Relaxed structures: P63/mmc NbSe2(0001) on Pbcn CaNb2O6(100)

6 cells of NbSe2(0001) on 2 of CaNb2O6(100), with [1-100] along [010]; the film is strained by +0.1% and −4.5% in the plane and +1.7% along its normal. The learned potential PET-MAD placed the film on the substrate, for up to three pairs of terminations. DFT then relaxed up to 6 Å on each side of the interface, with the rest of the substrate held and the rest of the film rigid, and the same atoms of each slab alone.

The interface (12 Ca, 36 Nb, 72 O and 24 Se atoms), relaxed in r2SCAN+rVV10:
144
Lattice="0 5.7365 0 -10.4126 0 0 0 0 48" pbc="T T F"
Ca -6.434 4.185 7.041
Ca -1.227 4.185 7.041
O -7.246 2.338 7.826
O -2.04 2.338 7.826
O -5.349 0.3 8.032
O -0.143 0.3 8.032
O -9.829 3.453 7.964
O -4.623 3.453 7.964
O -7.862 5.35 8.129
O -2.656 5.35 8.129
Nb -6.765 1.117 9.019
Nb -1.559 1.117 9.019
Nb -9.363 4.713 9.131
Nb -4.157 4.713 9.131
O -8.476 0.835 10.213
O -3.269 0.835 10.213
O -5.86 4.96 10.263
O -0.654 4.96 10.263
O -5.861 2.091 10.439
O -0.654 2.091 10.439
O -8.458 3.67 10.486
O -3.252 3.67 10.486
Nb -9.375 1.801 11.629
Nb -4.169 1.801 11.629
Nb -6.767 3.944 11.633
Nb -1.561 3.944 11.633
O -7.869 2.479 12.621
O -2.663 2.479 12.621
O -5.266 3.258 12.621
O -0.059 3.258 12.621
O -9.922 0.541 12.773
O -4.716 0.541 12.773
O -7.319 5.195 12.773
O -2.113 5.195 12.773
Ca -6.508 1.287 14.102
Ca -1.302 1.287 14.102
Ca -9.111 4.449 14.102
Ca -3.905 4.449 14.102
O -8.3 0.541 15.431
O -3.093 0.541 15.431
O -5.697 5.195 15.431
O -0.49 5.195 15.431
O -10.353 2.479 15.583
O -5.147 2.479 15.583
O -7.75 3.258 15.583
O -2.544 3.258 15.583
Nb -8.851 1.794 16.574
Nb -3.644 1.794 16.574
Nb -6.248 3.942 16.574
Nb -1.041 3.942 16.574
O -7.163 2.077 17.738
O -1.956 2.077 17.738
O -9.766 3.659 17.738
O -4.56 3.659 17.738
O -9.766 0.791 17.956
O -4.56 0.791 17.956
O -7.163 4.945 17.956
O -1.956 4.945 17.956
Nb -6.248 1.074 19.12
Nb -1.041 1.074 19.12
Nb -8.851 4.662 19.12
Nb -3.644 4.662 19.12
O -7.75 0.39 20.112
O -2.544 0.39 20.112
O -10.353 5.347 20.112
O -5.147 5.347 20.112
O -5.697 2.327 20.264
O -0.49 2.327 20.264
O -8.3 3.41 20.264
O -3.093 3.41 20.264
Ca -9.111 1.581 21.593
Ca -3.905 1.581 21.593
Ca -6.508 4.156 21.593
Ca -1.302 4.156 21.593
O -7.319 2.327 22.921
O -2.113 2.327 22.921
O -9.922 3.41 22.921
O -4.716 3.41 22.921
O -5.266 0.39 23.073
O -0.059 0.39 23.073
O -7.869 5.347 23.073
O -2.663 5.347 23.073
Nb -6.775 1.068 24.07
Nb -1.569 1.066 24.068
Nb -9.371 4.655 24.069
Nb -4.168 4.66 24.068
O -3.258 0.787 25.246
O -5.851 4.937 25.21
O -0.642 4.925 25.202
O -8.456 0.774 25.251
O -8.448 3.642 25.424
O -3.237 3.648 25.422
O -5.861 2.048 25.468
O -0.65 2.025 25.475
Nb -6.761 3.9 26.584
Nb -1.541 3.892 26.585
Nb -9.383 1.724 26.682
Nb -4.173 1.77 26.664
O -7.941 2.546 27.645
O -0.043 3.235 27.577
O -5.246 3.275 27.57
O -2.737 2.579 27.652
O -7.253 5.158 27.739
O -2.026 5.186 27.7
O -9.858 0.471 27.839
O -4.678 0.537 27.827
Ca -9.025 4.366 28.743
Ca -3.826 4.468 28.696
Se -5.524 0.225 31.275
Se -2.051 0.228 31.27
Se -8.988 0.254 31.307
Se -7.24 3.099 31.286
Se -3.786 3.054 31.34
Se -0.331 3.096 31.285
Nb -3.789 1.096 32.998
Nb -7.255 1.168 32.987
Nb -0.312 1.157 32.983
Nb -8.994 4.012 32.98
Nb -5.505 4.05 33.001
Nb -2.063 4.058 32.996
Se -8.991 0.226 34.652
Se -5.531 0.232 34.683
Se -2.041 0.233 34.681
Se -7.259 3.101 34.661
Se -3.783 3.078 34.656
Se -0.314 3.097 34.655
Se -8.992 2.223 37.676
Se -5.521 2.223 37.676
Se -2.05 2.223 37.676
Se -7.257 5.091 37.676
Se -3.786 5.091 37.676
Se -0.315 5.091 37.676
Nb -7.256 1.292 39.352
Nb -3.786 1.292 39.352
Nb -0.315 1.292 39.352
Nb -8.992 4.16 39.352
Nb -5.521 4.16 39.352
Nb -2.05 4.16 39.352
Se -8.995 2.227 41.049
Se -5.524 2.227 41.049
Se -2.053 2.227 41.049
Se -7.259 5.095 41.049
Se -3.788 5.095 41.049
Se -0.318 5.095 41.049

The strained slab of P63/mmc NbSe2(0001) alone (12 Nb and 24 Se atoms), relaxed in r2SCAN+rVV10:
36
Lattice="0 5.7365 0 -10.4126 0 0 0 0 23.04" pbc="T T F"
Se -8.99 0.23 6.673
Se -5.518 0.232 6.674
Se -2.046 0.23 6.673
Se -7.253 3.099 6.675
Se -3.783 3.1 6.674
Se -0.31 3.099 6.674
Nb -7.253 1.164 8.37
Nb -3.776 1.166 8.37
Nb -0.309 1.166 8.371
Nb -8.985 4.035 8.371
Nb -5.517 4.038 8.372
Nb -2.044 4.034 8.37
Se -8.987 0.234 10.046
Se -5.516 0.236 10.046
Se -2.044 0.234 10.045
Se -7.251 3.102 10.045
Se -3.781 3.104 10.044
Se -0.309 3.103 10.046
Se -8.98 2.206 12.995
Se -5.509 2.206 12.995
Se -2.039 2.206 12.995
Se -7.245 5.075 12.995
Se -3.774 5.075 12.995
Se -0.303 5.075 12.995
Nb -7.244 1.275 14.67
Nb -3.773 1.275 14.67
Nb -0.303 1.275 14.67
Nb -8.98 4.143 14.67
Nb -5.509 4.143 14.67
Nb -2.038 4.143 14.67
Se -8.983 2.21 16.367
Se -5.512 2.21 16.367
Se -2.041 2.21 16.367
Se -7.247 5.078 16.367
Se -3.776 5.078 16.367
Se -0.305 5.078 16.367
